Relaxed structures from a DFT study of trimethyl(pyrrolidino)silane adsorbed on hydroxylated α-Al2O3(0001), with 15.3 bridging OH per nm²

They can include metastable forms and reference structures, such as a clean host or a free molecule. Learned potentials proposed many of the starting structures, and made any amorphous part.

The free adsorbate (C7H17NSi), relaxed in r2SCAN+rVV10:
26
C7H17NSi
Si -0.93 -0.429 0.762
C -0.473 -2.087 1.489
H 0.445 -2.021 2.077
H -1.267 -2.446 2.148
H -0.326 -2.845 0.717
C -1.299 0.81 2.109
H -0.416 1.005 2.722
H -1.645 1.763 1.704
H -2.086 0.435 2.767
C -2.458 -0.635 -0.308
H -3.307 -1.001 0.275
H -2.757 0.314 -0.761
H -2.285 -1.347 -1.118
C 2.359 0.171 -1.499
C 1.953 1.627 -1.175
C 0.512 1.514 -0.651
N 0.431 0.152 -0.138
C 1.121 -0.663 -1.13
H 2.636 0.036 -2.546
H 3.211 -0.133 -0.891
H 2.601 2.04 -0.401
H 2.015 2.284 -2.043
H 0.285 2.241 0.129
H -0.196 1.68 -1.482
H 0.501 -0.82 -2.031
H 1.373 -1.644 -0.725

A slab (Al49C7H38NO84Si), relaxed in r2SCAN+rVV10 with the first 35 atoms held:
180
Lattice="12.5758 0 0 -6.2879 10.891 0 0 0 31" pbc="T T F"
Al 0.001 0 5
Al 8.085 1.556 5
Al 3.594 3.112 5
Al -0.897 4.668 5
Al 7.187 6.224 5
Al 2.696 7.78 5
Al -1.796 9.335 5
O 11.002 0.59 5.137
O 1.299 1.069 5.137
O 3.871 1.453 5.137
O 6.511 2.146 5.137
O 9.383 2.625 5.137
O -0.621 3.009 5.137
O 2.019 3.702 5.137
O 4.892 4.181 5.137
O 7.464 4.565 5.137
O -2.472 5.258 5.137
O 0.401 5.737 5.137
O 2.972 6.121 5.137
O 5.612 6.814 5.137
O -4.091 7.293 5.137
O -1.519 7.677 5.137
O 1.121 8.369 5.137
O 3.994 8.848 5.137
O 6.565 9.233 5.137
O -3.37 9.925 5.137
O -0.498 10.404 5.137
O 2.074 10.789 5.137
Al 5.391 1.038 6.002
Al 0.899 2.594 6.002
Al 8.984 4.149 6.002
Al 4.492 5.705 6.002
Al 0.001 7.261 6.002
Al -4.49 8.817 6.002
Al 3.594 10.373 6.002
Al 2.696 0.519 6.281
Al 10.78 2.075 6.28
Al 6.289 3.631 6.281
Al 1.798 5.187 6.281
Al -2.694 6.743 6.281
Al 5.391 8.298 6.281
Al 0.898 9.854 6.281
O 4.276 0.065 7.282
O 6.789 0.559 7.279
O 9.598 0.933 7.279
O -0.216 1.621 7.28
O 2.298 2.115 7.278
O 5.107 2.489 7.279
O 7.869 3.177 7.28
O 10.382 3.671 7.277
O 0.615 4.045 7.278
O 3.377 4.733 7.281
O 5.891 5.227 7.278
O 8.7 5.6 7.278
O -1.115 6.289 7.281
O 1.399 6.783 7.278
O 4.208 7.157 7.279
O 6.97 7.845 7.28
O -3.092 8.339 7.278
O -0.283 8.712 7.28
O 2.479 9.401 7.281
O 4.992 9.895 7.279
O -4.774 10.268 7.279
Al 0.003 -0.001 8.15
Al -0.897 4.667 8.15
Al 8.086 1.555 8.151
Al 3.596 3.111 8.151
Al 7.188 6.223 8.152
Al 2.696 7.778 8.151
Al -1.795 9.333 8.154
Al 5.388 1.037 8.612
Al 0.898 2.595 8.61
Al 8.981 4.151 8.611
Al 4.491 5.707 8.612
Al -0.004 7.263 8.613
Al -4.493 8.817 8.612
Al 3.591 10.374 8.611
O 8.361 0.121 9.465
O 11.185 0.479 9.468
O 1.113 0.967 9.466
O 3.87 1.677 9.465
O 6.694 2.034 9.469
O 9.197 2.521 9.466
O -0.621 3.232 9.462
O 2.206 3.59 9.467
O 4.706 4.077 9.466
O 7.463 4.787 9.463
O -2.289 5.143 9.47
O 0.217 5.631 9.462
O 2.972 6.345 9.464
O 5.796 6.7 9.469
O 8.299 7.185 9.461
O -1.523 7.901 9.465
O 1.304 8.257 9.47
O 3.807 8.745 9.467
O 6.565 9.458 9.463
O -3.188 9.815 9.47
O -0.684 10.3 9.469
Al 2.697 0.518 10.388
Al 10.781 2.075 10.382
Al 6.289 3.631 10.386
Al 1.801 5.186 10.384
Al -2.699 6.737 10.398
Al 5.392 8.296 10.385
Al 0.9 9.854 10.389
Al 12.552 0.021 10.72
Al 8.063 1.578 10.722
Al 3.573 3.133 10.722
Al -0.916 4.69 10.718
Al 7.177 6.24 10.724
Al 2.673 7.8 10.723
Al -1.819 9.353 10.727
O 6.941 0.446 11.613
O 9.605 1.103 11.569
O -0.421 1.544 11.629
O 2.451 2.001 11.615
H 0.334 2.157 11.643
O 5.115 2.658 11.57
O 7.666 3.103 11.625
O -2.034 3.555 11.617
H 8.411 3.729 11.63
O 0.627 4.208 11.562
O 3.172 4.654 11.629
O 6.045 5.112 11.612
O 8.708 5.784 11.586
O -1.311 6.216 11.611
O 1.549 6.666 11.61
H -0.561 6.836 11.629
O 4.214 7.326 11.575
O 6.768 7.773 11.612
O -2.957 8.228 11.596
H 7.527 8.382 11.624
O -0.276 8.879 11.573
O 2.273 9.322 11.63
O 5.143 9.779 11.613
O -4.773 10.447 11.577
O -2.218 10.877 11.631
H 4.824 0.599 11.651
H 3.924 5.269 11.657
H 3.027 9.936 11.65
H 7.342 0.157 12.436
H 2.861 1.71 12.434
H -1.611 3.239 12.42
H 6.448 4.824 12.435
H 1.946 6.378 12.436
H 5.551 9.493 12.434
H 9.769 1.371 12.473
H 5.277 2.931 12.473
H 0.819 4.444 12.469
H 8.864 6.038 12.512
H 4.356 7.607 12.479
H -2.645 7.929 12.453
H -0.117 9.146 12.477
H -4.633 10.761 12.471
H 8.935 4.224 13.742
H -0.976 4.986 13.717
H 6.222 6.794 13.656
H -4.218 9.038 13.702
H -1.576 7.234 14.022
N -3.363 6.177 14.544
C 9.078 4.706 14.716
C 6.31 6.672 14.738
C -1.182 5.232 14.761
C -1.948 6.549 14.79
C -4.215 8.954 14.791
H 6.078 5.636 14.998
H 10.62 3.203 15.127
H 5.554 7.3 15.219
H -3.245 9.304 15.152
H -4.977 9.63 15.191
C -2.187 4.247 15.35
H 8.212 4.453 15.337
H -0.241 5.281 15.311
Si 8.008 7.194 15.302
H -1.822 7.041 15.766
H -2.231 4.358 16.438
C 8.106 7.046 17.172
H 7.925 6.019 17.499
H -3.495 7.35 17.557
H 7.354 7.677 17.653

A slab (Al49C7H38NO84Si), relaxed in r2SCAN+rVV10 with the first 35 atoms held:
180
Lattice="12.5758 0 0 -6.2879 10.891 0 0 0 31" pbc="T T F"
Al 0.001 0 5
Al 8.085 1.556 5
Al 3.594 3.112 5
Al -0.897 4.668 5
Al 7.187 6.224 5
Al 2.696 7.78 5
Al -1.796 9.335 5
O 11.002 0.59 5.137
O 1.299 1.069 5.137
O 3.871 1.453 5.137
O 6.511 2.146 5.137
O 9.383 2.625 5.137
O -0.621 3.009 5.137
O 2.019 3.702 5.137
O 4.892 4.181 5.137
O 7.464 4.565 5.137
O -2.472 5.258 5.137
O 0.401 5.737 5.137
O 2.972 6.121 5.137
O 5.612 6.814 5.137
O -4.091 7.293 5.137
O -1.519 7.677 5.137
O 1.121 8.369 5.137
O 3.994 8.848 5.137
O 6.565 9.233 5.137
O -3.37 9.925 5.137
O -0.498 10.404 5.137
O 2.074 10.789 5.137
Al 5.391 1.038 6.002
Al 0.899 2.594 6.002
Al 8.984 4.149 6.002
Al 4.492 5.705 6.002
Al 0.001 7.261 6.002
Al -4.49 8.817 6.002
Al 3.594 10.373 6.002
Al 2.696 0.519 6.281
Al 10.78 2.075 6.28
Al 6.289 3.631 6.281
Al 1.798 5.187 6.281
Al -2.695 6.743 6.281
Al 5.391 8.298 6.281
Al 0.899 9.854 6.281
O 4.276 0.065 7.282
O 6.789 0.559 7.278
O 9.598 0.933 7.279
O -0.216 1.621 7.28
O 2.298 2.115 7.278
O 5.107 2.489 7.279
O 7.868 3.177 7.281
O 10.382 3.671 7.277
O 0.616 4.044 7.278
O 3.378 4.733 7.281
O 5.891 5.227 7.279
O 8.699 5.6 7.279
O -1.115 6.289 7.28
O 1.399 6.783 7.278
O 4.208 7.157 7.28
O 6.97 7.845 7.281
O -3.092 8.339 7.279
O -0.283 8.712 7.279
O 2.479 9.4 7.281
O 4.993 9.894 7.279
O -4.774 10.268 7.279
Al 0.003 -0.001 8.15
Al 8.086 1.555 8.15
Al -0.897 4.666 8.148
Al 3.595 3.111 8.151
Al 7.188 6.223 8.155
Al 2.696 7.778 8.152
Al -1.795 9.333 8.153
Al 5.388 1.037 8.611
Al 0.897 2.595 8.61
Al 8.981 4.15 8.61
Al 4.49 5.707 8.612
Al -0.003 7.262 8.611
Al -4.493 8.817 8.612
Al 3.591 10.373 8.611
O 8.361 0.12 9.464
O 11.185 0.478 9.468
O 1.113 0.967 9.465
O 3.87 1.677 9.465
O 6.694 2.033 9.467
O 9.198 2.519 9.463
O -0.624 3.232 9.46
O 2.206 3.589 9.467
O 4.707 4.077 9.467
O 7.465 4.789 9.468
O -2.29 5.144 9.468
O 0.217 5.63 9.461
O 2.971 6.345 9.465
O 5.797 6.699 9.471
O 8.297 7.185 9.464
O -1.521 7.901 9.463
O 1.305 8.257 9.47
O 3.807 8.744 9.467
O 6.565 9.457 9.465
O -3.188 9.815 9.47
O -0.684 10.299 9.468
Al 2.697 0.519 10.385
Al 10.78 2.075 10.386
Al 6.29 3.631 10.385
Al 1.8 5.185 10.387
Al -2.697 6.739 10.391
Al 5.391 8.295 10.386
Al 0.9 9.853 10.388
Al 12.552 0.022 10.72
Al 8.064 1.575 10.719
Al 3.574 3.134 10.722
Al -0.916 4.688 10.714
Al 7.172 6.242 10.731
Al 2.673 7.799 10.724
Al -1.818 9.35 10.726
O 6.94 0.446 11.612
H 4.828 0.6 11.646
O 9.604 1.103 11.57
O -0.423 1.544 11.628
O 2.452 2.001 11.614
H 0.328 2.162 11.645
O 5.116 2.657 11.571
O 7.67 3.104 11.614
O -2.043 3.559 11.608
H 8.42 3.723 11.611
O 0.625 4.207 11.557
O 3.172 4.654 11.629
O 6.046 5.11 11.619
O 8.709 5.785 11.596
O -1.311 6.215 11.61
O 1.546 6.666 11.609
H -0.561 6.835 11.628
O 4.215 7.323 11.57
O 6.765 7.771 11.623
O -2.954 8.224 11.592
H 7.524 8.379 11.616
O -0.275 8.88 11.571
O 2.273 9.321 11.63
O 5.143 9.779 11.612
O -4.771 10.448 11.576
O -2.215 10.878 11.627
H 3.923 5.271 11.654
H 3.027 9.934 11.652
H 7.34 0.16 12.437
H 2.86 1.716 12.435
H -1.648 3.275 12.436
H 6.458 4.822 12.438
H 1.927 6.377 12.441
H 5.547 9.493 12.435
H 9.767 1.371 12.474
H 5.28 2.931 12.473
H 0.798 4.422 12.474
H 8.881 6.078 12.499
H 4.379 7.589 12.475
H -2.659 7.91 12.451
H -0.111 9.144 12.476
H -4.635 10.762 12.47
H -0.953 5.166 13.614
H -4.565 8.871 13.6
H 8.545 3.927 13.753
H -2.435 9.836 13.885
H -1.288 7.737 14.052
C -4.254 8.893 14.644
H -0.762 3.787 14.736
C -0.98 4.857 14.662
N -3.084 6.855 14.728
C -2.763 9.252 14.748
C 8.612 4.042 14.836
H 7.379 6.925 14.833
C -2.033 7.889 14.842
H 7.624 4.325 15.21
H -0.19 5.39 15.198
C 8.248 7.477 15.203
H -4.898 9.589 15.186
H 8.841 3.058 15.258
Si -2.663 5.272 15.353
H -2.564 9.84 15.645
H -1.494 7.827 15.8
H 8.191 7.507 16.305
C -2.581 5.299 17.229
H -2.223 4.337 17.605
H -1.893 6.065 17.596
H 9.018 5.482 17.681

A slab (Al49C7H38NO84Si), relaxed in r2SCAN+rVV10 with the first 35 atoms held:
180
Lattice="12.5758 0 0 -6.2879 10.891 0 0 0 31" pbc="T T F"
Al 0.001 0 5
Al 8.085 1.556 5
Al 3.594 3.112 5
Al -0.897 4.668 5
Al 7.187 6.224 5
Al 2.696 7.78 5
Al -1.796 9.335 5
O 11.002 0.59 5.137
O 1.299 1.069 5.137
O 3.871 1.453 5.137
O 6.511 2.146 5.137
O 9.383 2.625 5.137
O -0.621 3.009 5.137
O 2.019 3.702 5.137
O 4.892 4.181 5.137
O 7.464 4.565 5.137
O -2.472 5.258 5.137
O 0.401 5.737 5.137
O 2.972 6.121 5.137
O 5.612 6.814 5.137
O -4.091 7.293 5.137
O -1.519 7.677 5.137
O 1.121 8.369 5.137
O 3.994 8.848 5.137
O 6.565 9.233 5.137
O -3.37 9.925 5.137
O -0.498 10.404 5.137
O 2.074 10.789 5.137
Al 5.391 1.038 6.002
Al 0.899 2.594 6.002
Al 8.984 4.149 6.002
Al 4.492 5.705 6.002
Al 0.001 7.261 6.002
Al -4.49 8.817 6.002
Al 3.594 10.373 6.002
Al 2.696 0.519 6.281
Al 10.78 2.075 6.281
Al 6.289 3.631 6.281
Al 1.797 5.187 6.281
Al -2.694 6.743 6.281
Al 5.39 8.298 6.281
Al 0.899 9.854 6.281
O 4.275 0.066 7.281
O 6.789 0.559 7.278
O 9.598 0.933 7.279
O -0.216 1.621 7.281
O 2.298 2.115 7.279
O 5.107 2.489 7.279
O 7.869 3.177 7.281
O 10.383 3.671 7.279
O 0.615 4.044 7.278
O 3.376 4.732 7.281
O 5.891 5.226 7.278
O 8.699 5.601 7.279
O -1.116 6.29 7.28
O 1.399 6.783 7.277
O 4.208 7.156 7.279
O 6.971 7.845 7.281
O -3.092 8.339 7.279
O -0.283 8.713 7.279
O 2.479 9.4 7.28
O 4.992 9.894 7.278
O -4.774 10.268 7.279
Al -6.286 10.889 8.15
Al 8.087 1.554 8.151
Al 3.595 3.111 8.151
Al -0.896 4.668 8.152
Al 7.187 6.222 8.151
Al 2.696 7.777 8.152
Al -1.794 9.335 8.15
Al 5.388 1.039 8.611
Al 0.896 2.594 8.611
Al 8.982 4.151 8.611
Al 4.487 5.707 8.613
Al -0.002 7.261 8.611
Al -4.493 8.817 8.611
Al 3.591 10.371 8.611
O 8.361 0.12 9.465
O 11.186 0.476 9.467
O 1.113 0.964 9.464
O 3.869 1.678 9.464
O 6.695 2.034 9.47
O 9.197 2.52 9.465
O -0.621 3.231 9.465
O 2.2 3.588 9.473
O 4.707 4.076 9.465
O 7.463 4.788 9.465
O -2.289 5.144 9.47
O 0.211 5.63 9.46
O 2.967 6.343 9.461
O 5.798 6.7 9.467
O 8.3 7.188 9.467
O -1.52 7.901 9.465
O 1.304 8.259 9.468
O 3.807 8.743 9.466
O 6.564 9.455 9.464
O -3.186 9.814 9.467
O -0.684 10.302 9.466
Al 2.696 0.519 10.384
Al 10.78 2.073 10.382
Al 6.29 3.63 10.386
Al 1.79 5.183 10.396
Al -2.692 6.74 10.387
Al 5.39 8.296 10.388
Al 0.9 9.852 10.386
Al 12.555 0.018 10.72
Al 8.065 1.576 10.722
Al 3.572 3.136 10.722
Al -0.914 4.684 10.725
Al 7.166 6.245 10.722
Al 2.673 7.792 10.723
Al -1.819 9.357 10.72
O 6.944 0.443 11.614
H 4.823 0.603 11.648
O 9.607 1.1 11.569
O -0.414 1.546 11.616
O 2.451 2 11.617
H 0.337 2.165 11.624
O 5.113 2.656 11.57
O 7.664 3.097 11.63
O -2.046 3.552 11.61
O 0.616 4.237 11.598
O 3.176 4.66 11.62
O 6.044 5.11 11.613
H 3.921 5.284 11.64
O 8.707 5.769 11.573
O -1.319 6.213 11.624
O 1.533 6.671 11.591
H -0.555 6.816 11.625
O 4.219 7.32 11.558
O 6.765 7.766 11.629
O -2.943 8.225 11.611
H 7.519 8.38 11.649
O -0.279 8.889 11.573
O 2.275 9.317 11.631
O 5.141 9.78 11.611
H 3.032 9.928 11.649
O -4.767 10.436 11.567
O -2.219 10.879 11.629
H 8.418 3.711 11.651
H 7.352 0.154 12.434
H 2.866 1.694 12.427
H -1.639 3.261 12.43
H 6.451 4.821 12.433
H -2.549 7.95 12.442
H 5.53 9.487 12.438
H 9.77 1.373 12.472
H 5.28 2.925 12.473
H 0.749 4.589 12.491
H 8.866 6.048 12.474
H 1.822 6.362 12.454
H 4.376 7.548 12.474
H -0.137 9.189 12.471
H -4.601 10.696 12.473
H -0.051 2.488 13.777
H 2.436 3.718 13.781
H -0.566 7.493 13.795
H 2.533 8.006 13.757
H -1.069 4.702 13.952
H 3.493 6.666 14.425
N 0.954 5.041 14.522
C 2.009 4.015 14.745
C -0.372 4.406 14.743
C 2.725 7.411 14.655
C -0.092 2.905 14.786
C -0.345 7.615 14.858
H -0.177 8.676 15.064
H 1.807 1.896 15.261
H -0.851 2.359 15.35
Si 1.162 6.598 15.286
C 1.296 2.848 15.421
H 2.825 4.411 15.358
H -1.226 7.303 15.423
H 3.134 8.082 15.415
H -0.816 4.723 15.7
H 1.225 3.019 16.5
C 1.295 6.401 17.149
H 2.184 5.829 17.428
H 0.425 5.889 17.566
H 1.369 7.375 17.639

The free adsorbate (C7H17NSi), relaxed in r2SCAN+rVV10:
26
C7H17NSi
Si -0.956 0.82 0.171
C -0.515 2.536 -0.422
H -0.364 2.558 -1.503
H -1.313 3.242 -0.18
H 0.398 2.903 0.052
C -2.548 0.223 -0.603
H -2.477 0.21 -1.693
H -2.798 -0.788 -0.274
H -3.384 0.87 -0.327
C -1.18 0.862 2.034
H -1.992 1.533 2.326
H -1.418 -0.129 2.43
H -0.272 1.207 2.535
C 2.424 -1.167 -0.775
C 1.586 -2.246 -0.094
C 0.159 -1.713 -0.245
N 0.307 -0.251 -0.31
C 1.726 0.11 -0.318
H 3.479 -1.196 -0.499
H 2.348 -1.261 -1.861
H 1.712 -3.238 -0.528
H 1.853 -2.304 0.965
H -0.305 -2.098 -1.163
H -0.475 -2.03 0.592
H 2.095 0.398 0.681
H 1.912 0.952 -0.99
